Relaxed structures from a DFT study of CH3C(CH)CH3 adsorbed on Ni(111)

They can include metastable forms and reference structures, such as a clean host or a free molecule. Learned potentials proposed many of the starting structures, and made any amorphous part.

A slab (C4H7Ni64, net moment 39 μB), relaxed in rev-vdW-DF2 with the first 32 atoms held:
75
Lattice="9.8909 0 0 -4.9455 8.5658 0 0 0 22.5" pbc="T T F"
Ni 0 0 6
Ni 2.473 0 6
Ni 4.946 0 6
Ni 7.418 0 6
Ni -1.236 2.141 6
Ni 1.236 2.141 6
Ni 3.709 2.141 6
Ni 6.182 2.141 6
Ni -2.473 4.283 6
Ni 0 4.283 6
Ni 2.473 4.283 6
Ni 4.946 4.283 6
Ni -3.709 6.424 6
Ni -1.236 6.424 6
Ni 1.236 6.424 6
Ni 3.709 6.424 6
Ni 0 1.428 8.019
Ni 2.473 1.428 8.019
Ni 4.946 1.428 8.019
Ni 7.418 1.428 8.019
Ni -1.236 3.569 8.019
Ni 1.236 3.569 8.019
Ni 3.709 3.569 8.019
Ni 6.182 3.569 8.019
Ni -2.473 5.71 8.019
Ni 0 5.71 8.019
Ni 2.473 5.71 8.019
Ni 4.946 5.71 8.019
Ni -3.709 7.852 8.019
Ni -1.236 7.852 8.019
Ni 1.236 7.852 8.019
Ni 3.709 7.852 8.019
Ni 1.244 0.709 10.029
Ni 3.721 0.711 10.024
Ni 8.659 0.708 10.024
Ni 7.419 2.848 10.039
Ni 0.005 2.853 10.024
Ni 2.483 2.854 10.025
Ni -1.244 4.981 10.047
Ni 1.243 4.993 10.027
Ni 3.725 4.987 10.044
Ni 6.184 4.99 10.033
Ni -2.464 7.128 10.028
Ni 0.009 7.133 10.025
Ni 2.478 7.134 10.028
Ni 4.948 7.131 10.027
Ni 6.191 0.733 10.062
Ni 4.961 2.858 10.05
Ni -1.195 2.117 12.006
Ni 1.244 2.136 12.024
Ni 3.686 2.124 12.007
Ni 0.026 4.277 12.027
Ni 2.482 4.282 12.023
Ni -1.217 6.43 12.023
Ni 1.247 6.415 12.03
Ni 3.715 6.418 12.03
Ni -3.706 6.463 12.015
Ni 0.007 8.536 12.016
Ni 2.492 8.54 12.028
Ni -4.935 8.562 12.026
Ni -2.465 8.56 12.022
Ni -2.436 4.297 12.07
Ni 4.946 4.301 12.12
Ni 6.197 2.079 12.17
C 6.149 3.611 13.418
H 7.088 4.236 13.745
H 3.815 2.408 14.189
C 6.001 2.484 14.268
H 8.126 2.384 14.737
C 4.661 2.048 14.805
H 4.596 0.954 14.903
C 7.16 2.033 15.127
H 7.194 0.933 15.185
H 4.525 2.482 15.815
H 7.032 2.41 16.159

A slab (C4H7Ni64, net moment 38.8 μB), relaxed in rev-vdW-DF2 with the first 32 atoms held:
75
Lattice="9.8909 0 0 -4.9455 8.5658 0 0 0 22.5" pbc="T T F"
Ni 0 0 6
Ni 2.473 0 6
Ni 4.946 0 6
Ni 7.418 0 6
Ni -1.236 2.141 6
Ni 1.236 2.141 6
Ni 3.709 2.141 6
Ni 6.182 2.141 6
Ni -2.473 4.283 6
Ni 0 4.283 6
Ni 2.473 4.283 6
Ni 4.946 4.283 6
Ni -3.709 6.424 6
Ni -1.236 6.424 6
Ni 1.236 6.424 6
Ni 3.709 6.424 6
Ni 0 1.428 8.019
Ni 2.473 1.428 8.019
Ni 4.946 1.428 8.019
Ni 7.418 1.428 8.019
Ni -1.236 3.569 8.019
Ni 1.236 3.569 8.019
Ni 3.709 3.569 8.019
Ni 6.182 3.569 8.019
Ni -2.473 5.71 8.019
Ni 0 5.71 8.019
Ni 2.473 5.71 8.019
Ni 4.946 5.71 8.019
Ni -3.709 7.852 8.019
Ni -1.236 7.852 8.019
Ni 1.236 7.852 8.019
Ni 3.709 7.852 8.019
Ni 1.24 0.703 10.034
Ni 3.703 0.701 10.05
Ni 6.188 0.71 10.03
Ni 8.667 0.707 10.037
Ni 0.014 2.846 10.039
Ni 2.47 2.847 10.038
Ni 4.949 2.849 10.022
Ni 7.427 2.85 10.021
Ni -1.23 4.994 10.026
Ni 1.244 4.992 10.029
Ni 3.717 4.995 10.03
Ni 6.189 5 10.021
Ni 0.009 7.136 10.025
Ni 2.482 7.138 10.029
Ni 4.952 7.147 10.038
Ni -2.463 7.153 10.052
Ni 6.19 2.14 12.024
Ni 3.755 2.155 12.01
Ni 8.624 2.15 12.013
Ni -2.462 4.277 12.018
Ni 0.007 4.29 12.022
Ni 2.489 4.291 12.025
Ni 4.955 4.278 12.023
Ni -1.204 6.406 12.015
Ni 1.252 6.42 12.031
Ni 3.714 6.42 12.026
Ni 6.186 6.388 12.005
Ni 0.028 8.554 12.024
Ni 2.48 8.56 12.032
Ni 1.254 2.159 12.072
Ni 4.93 8.562 12.124
Ni -2.418 8.544 12.174
C 1.171 0.695 13.426
H 1.088 1.821 13.75
H 5.987 6.636 14.19
C 2.069 0 14.275
H 3.215 1.792 14.75
C -3.171 7.188 14.809
H -2.257 6.583 14.91
C 3.041 0.777 15.135
H 4.01 0.258 15.187
H -3.618 7.285 15.818
H 2.653 0.848 16.168

A slab (C4H7Ni64, net moment 39 μB), relaxed in rev-vdW-DF2 with the first 32 atoms held:
75
Lattice="9.8909 0 0 -4.9455 8.5658 0 0 0 22.5" pbc="T T F"
Ni 0 0 6
Ni 2.473 0 6
Ni 4.946 0 6
Ni 7.418 0 6
Ni -1.236 2.141 6
Ni 1.236 2.141 6
Ni 3.709 2.141 6
Ni 6.182 2.141 6
Ni -2.473 4.283 6
Ni 0 4.283 6
Ni 2.473 4.283 6
Ni 4.946 4.283 6
Ni -3.709 6.424 6
Ni -1.236 6.424 6
Ni 1.236 6.424 6
Ni 3.709 6.424 6
Ni 0 1.428 8.019
Ni 2.473 1.428 8.019
Ni 4.946 1.428 8.019
Ni 7.418 1.428 8.019
Ni -1.236 3.569 8.019
Ni 1.236 3.569 8.019
Ni 3.709 3.569 8.019
Ni 6.182 3.569 8.019
Ni -2.473 5.71 8.019
Ni 0 5.71 8.019
Ni 2.473 5.71 8.019
Ni 4.946 5.71 8.019
Ni -3.709 7.852 8.019
Ni -1.236 7.852 8.019
Ni 1.236 7.852 8.019
Ni 3.709 7.852 8.019
Ni 3.71 0.707 10.039
Ni 6.187 0.712 10.024
Ni 8.664 0.713 10.025
Ni 0.016 2.846 10.043
Ni 2.475 2.849 10.032
Ni 4.938 2.84 10.048
Ni 7.424 2.852 10.027
Ni -1.231 4.993 10.028
Ni 1.239 4.99 10.027
Ni 3.717 4.987 10.028
Ni 6.19 4.992 10.025
Ni 0.004 7.132 10.024
Ni 2.48 7.134 10.029
Ni 4.957 7.136 10.024
Ni 1.252 0.716 10.051
Ni -2.464 7.158 10.063
Ni -1.227 2.141 12.023
Ni 6.208 2.136 12.027
Ni -2.462 4.274 12.03
Ni 0.006 4.278 12.029
Ni 2.476 4.322 12.015
Ni 4.965 4.289 12.023
Ni -1.218 6.399 12.028
Ni 1.246 6.421 12.026
Ni 3.717 6.418 12.022
Ni 6.188 6.395 12.016
Ni 0.041 8.542 12.007
Ni 4.922 8.548 12.007
Ni 2.48 8.56 12.024
Ni 1.236 2.161 12.12
Ni 3.746 2.155 12.07
Ni -2.458 8.504 12.171
C 2.44 1.471 13.418
H 3.38 2.095 13.744
H 0.103 0.276 14.187
C 2.288 0.348 14.271
H 4.412 0.251 14.748
C -3.999 8.482 14.806
H -4.067 7.388 14.908
C -1.501 8.465 15.135
H -1.467 7.366 15.196
H 0.807 0.353 15.815
H 3.312 0.279 16.165
